Relaxed structures from a DFT study of the aqueous cleavage of the Ge-Si bond of Ge(OH)2F-SiH3 (a cluster model of SiGe) by F⁻; 3 further explicit waters

They can include metastable forms and fragments. Learned potentials proposed many of the starting structures.

The reactants' complex (2 F, 1 Ge, 11 H, 5 O and 1 Si atoms, charge -1, singlet), relaxed in B3LYP-D4 in a continuum of water:
20
pbc="F F F"
O -1.636 1.067 0.766
Ge -1.358 -0.616 0.262
O 0.049 -1.337 1.062
F -0.814 -0.439 -1.467
Si -3.317 -1.983 0.284
F 1.998 0.225 1.563
O 3.286 0.13 -0.684
O 1.227 1.47 -1.96
O 0.736 2.347 0.699
H -0.789 1.6 0.772
H 0.811 -0.7 1.258
H -2.947 -3.292 -0.3
H -4.344 -1.298 -0.532
H -3.751 -2.124 1.692
H 3.373 -0.799 -0.943
H 2.831 0.116 0.206
H 0.9 2.236 -0.264
H 1.999 0.967 -1.603
H 0.49 0.833 -1.91
H 1.256 1.597 1.099

The products' complex (2 F, 1 Ge, 11 H, 5 O and 1 Si atoms, charge -1, singlet), relaxed in B3LYP-D4 in a continuum of water:
20
pbc="F F F"
O 2.376 -1.511 2.263
Ge 1.357 -0.598 1.098
O 1.474 -0.997 -0.658
F 2.659 0.733 0.912
Si -1.009 2.362 -1.071
F 0.056 -1.915 1.263
O 0.154 0.597 1.693
O -2.403 -1.565 0.17
O -0.817 -1.484 -2.201
H -2.022 1.358 -0.667
H 2.105 -0.397 -1.088
H -0.752 3.295 0.053
H -1.528 3.135 -2.229
H 0.251 1.691 -1.461
H 0.57 1.472 1.753
H 0.015 -1.304 -1.71
H -1.548 -1.663 0.645
H -2.665 -0.645 0.326
H 3.215 -1.042 2.395
H -1.487 -1.523 -1.486

An intermediate (2 F, 1 Ge, 11 H, 5 O and 1 Si atoms, charge -1, singlet), relaxed in B3LYP-D4 in a continuum of water:
20
pbc="F F F"
O 0.375 -0.201 1.394
Ge 0.925 -0.419 -0.333
O -0.04 0.556 -1.537
F -0.404 -1.804 -0.527
Si 2.763 -1.816 -0.946
F 2.08 1.072 -0.076
O -0.921 2.128 2.028
O -2.34 1.598 -0.335
O -2.952 -1.109 0.208
H -0.289 -0.877 1.607
H 0.457 1.363 -1.746
H 3.696 -1.878 0.206
H 2.315 -3.183 -1.303
H 3.451 -1.193 -2.104
H -0.382 1.321 1.831
H -0.3 2.868 1.951
H -1.934 1.899 0.509
H -1.566 1.257 -0.84
H -2.867 -0.139 0.07
H -2.068 -1.442 -0.055

An intermediate (2 F, 1 Ge, 11 H, 5 O and 1 Si atoms, charge -1, singlet), relaxed in B3LYP-D4 in a continuum of water:
20
pbc="F F F"
O -0.582 2.5 0.117
Ge 0.649 2.08 1.266
O 1.643 0.658 1.044
F 1.683 3.489 1.45
Si -2.383 -0.024 -0.527
F 0.014 1.899 2.895
O 0.293 -1.815 1.388
O 2.142 0.023 -1.452
O 0.565 -2.203 -1.358
H -1.205 1.67 -0.123
H 1.852 0.47 0.071
H -2.407 -1.079 0.575
H -1.982 -0.942 -1.677
H -3.877 0.029 -0.802
H 0.752 -0.948 1.389
H -0.652 -1.585 1.381
H 1.565 -0.781 -1.531
H 1.764 0.67 -2.068
H 0.485 -2.178 -0.373
H -0.318 -1.931 -1.665

An intermediate (2 F, 1 Ge, 11 H, 5 O and 1 Si atoms, charge -1, singlet), relaxed in B3LYP-D4 in a continuum of water:
20
pbc="F F F"
O -0.39 -1.165 1.862
Ge 0.93 -0.303 0.787
O 2.145 0.242 -0.579
F 1.725 -1.983 0.646
Si -0.289 1.785 0.732
F 2.056 0.121 2.199
O -0.351 -1.131 -1.022
O 0.747 0.665 -2.841
O -2.69 -1.285 0.468
H -0.124 -2.081 2.041
H 2.777 -0.471 -0.763
H -0.915 2.05 2.056
H -1.369 1.791 -0.289
H 0.63 2.915 0.428
H -1.298 -1.122 -0.757
H 1.356 0.61 -2.055
H -0.249 -0.512 -1.779
H -1.924 -1.235 1.104
H -3.191 -0.468 0.609
H 0.424 1.578 -2.849
